Relaxed structures: Fm-3m Ir(100) on Pnma YScO3(100)

6 cells of Ir(100) on 1 of YScO3(100), with [011] along [001]; the film is strained by −0.1% and −3.0% in the plane and +1.2% along its normal. The learned potential PET-MAD placed the film on the substrate, for up to three pairs of terminations. DFT then relaxed up to 6 Å on each side of the interface, with the rest of the substrate held and the rest of the film rigid, and the same atoms of each slab alone.

The interface (Ir42O42Sc14Y14), relaxed in r2SCAN+rVV10:
112
Lattice="5.4169 0 0 0 7.8883 0 0 0 46.08" pbc="T T F"
O 3.432 0.138 6.988
O 3.432 3.809 6.987
O 0.574 1.974 7.435
Y 2.796 5.918 7.661
Sc 5.248 0.116 7.845
Sc 5.247 3.831 7.843
Y 2.654 1.975 7.998
O 4.911 5.918 7.998
O 1.573 4.487 8.943
O 1.574 7.346 8.943
O 4.4 0.506 9.592
O 4.399 3.435 9.59
O 1.989 1.973 10.266
Y 0.148 5.917 10.259
Sc 2.673 0.02 10.628
Sc 2.672 3.925 10.629
O 3.386 5.917 10.875
Y 5.303 1.973 11.019
O 1.044 4.484 11.773
O 1.046 7.349 11.774
O 3.734 0.532 12.385
O 3.734 3.413 12.385
Y 2.606 5.916 13.123
O 0.702 1.972 13.161
Sc 0 0 13.486
Sc 0 3.944 13.486
O 4.715 5.916 13.812
Y 2.811 1.972 13.85
O 1.683 4.476 14.588
O 1.683 7.357 14.588
O 4.392 0.532 15.242
O 4.392 3.413 15.242
O 2.006 1.972 16.018
Y 0.102 5.916 15.98
Sc 2.708 0 16.344
Sc 2.708 3.944 16.344
Y 5.314 1.972 16.708
O 3.41 5.916 16.67
O 1.025 4.476 17.445
O 1.025 7.357 17.445
O 3.734 0.532 18.1
O 3.734 3.413 18.1
Y 2.606 5.916 18.837
O 0.702 1.972 18.875
Sc 0 0 19.201
Sc 0 3.944 19.201
O 4.715 5.916 19.527
Y 2.811 1.972 19.565
O 1.683 4.476 20.303
O 1.683 7.357 20.303
O 4.385 0.513 20.946
O 4.369 3.397 20.912
Y 0.117 5.932 21.699
O 2.03 1.969 21.772
Sc 2.718 3.954 22.036
Sc 2.711 7.883 22.052
Y 5.298 1.972 22.408
O 3.426 5.915 22.379
O 1.04 4.499 23.149
O 1.05 7.339 23.209
O 3.851 3.414 23.717
O 3.769 0.469 23.799
O 0.614 1.946 24.519
Y 2.615 5.943 24.5
Sc 5.401 0.017 25.011
Sc 0.017 3.951 24.956
Y 2.725 2.017 25.062
O 4.717 5.935 25.319
O 1.934 4.114 25.591
O 1.822 7.51 25.913
Ir 4.503 6.171 27.477
Ir 4.475 0.94 27.586
Ir 1.77 0.965 27.596
Ir 4.486 3.529 27.62
Ir 1.791 3.593 27.566
Ir 1.796 6.204 27.623
Ir 0.43 2.248 29.455
Ir 3.11 2.248 29.476
Ir 0.425 4.891 29.464
Ir 3.139 4.894 29.46
Ir 0.402 7.502 29.494
Ir 3.159 7.503 29.471
Ir 1.772 0.933 31.423
Ir 4.48 0.938 31.411
Ir 1.773 3.571 31.416
Ir 4.484 3.568 31.423
Ir 1.778 6.196 31.431
Ir 4.483 6.187 31.41
Ir 0.418 2.251 33.371
Ir 3.127 2.251 33.371
Ir 0.418 4.881 33.371
Ir 3.127 4.881 33.371
Ir 0.418 7.51 33.371
Ir 3.127 7.51 33.371
Ir 1.774 0.935 35.322
Ir 4.482 0.935 35.322
Ir 1.774 3.564 35.322
Ir 4.482 3.564 35.322
Ir 1.774 6.194 35.322
Ir 4.482 6.194 35.322
Ir 0.422 2.248 37.265
Ir 3.13 2.248 37.265
Ir 0.422 4.877 37.265
Ir 3.13 4.877 37.265
Ir 0.422 7.507 37.265
Ir 3.13 7.507 37.265
Ir 1.778 0.931 39.123
Ir 4.486 0.931 39.123
Ir 1.778 3.561 39.123
Ir 4.486 3.561 39.123
Ir 1.778 6.19 39.123
Ir 4.486 6.19 39.123

The strained slab of Fm-3m Ir(100) alone (Ir42), relaxed in r2SCAN+rVV10:
42
Lattice="5.4169 0 0 0 7.8883 0 0 0 25.6" pbc="T T F"
Ir 1.741 0.954 7.03
Ir 4.45 0.954 7.03
Ir 1.741 3.583 7.03
Ir 4.45 3.583 7.03
Ir 1.741 6.213 7.03
Ir 4.45 6.213 7.03
Ir 0.388 2.269 8.896
Ir 3.096 2.269 8.896
Ir 0.388 4.898 8.896
Ir 3.096 4.898 8.896
Ir 0.388 7.528 8.896
Ir 3.096 7.528 8.896
Ir 1.742 0.954 10.844
Ir 4.45 0.954 10.844
Ir 1.742 3.583 10.844
Ir 4.45 3.583 10.844
Ir 1.742 6.213 10.844
Ir 4.45 6.213 10.844
Ir 0.387 2.269 12.799
Ir 3.095 2.269 12.799
Ir 0.387 4.899 12.799
Ir 3.095 4.899 12.799
Ir 0.387 7.528 12.799
Ir 3.095 7.528 12.799
Ir 1.743 0.953 14.75
Ir 4.451 0.953 14.75
Ir 1.743 3.582 14.75
Ir 4.451 3.582 14.75
Ir 1.743 6.212 14.75
Ir 4.451 6.212 14.75
Ir 0.39 2.266 16.693
Ir 3.099 2.266 16.693
Ir 0.39 4.895 16.693
Ir 3.099 4.895 16.693
Ir 0.39 7.525 16.693
Ir 3.099 7.525 16.693
Ir 1.746 0.949 18.551
Ir 4.455 0.949 18.551
Ir 1.746 3.578 18.551
Ir 4.455 3.578 18.551
Ir 1.746 6.208 18.551
Ir 4.455 6.208 18.551
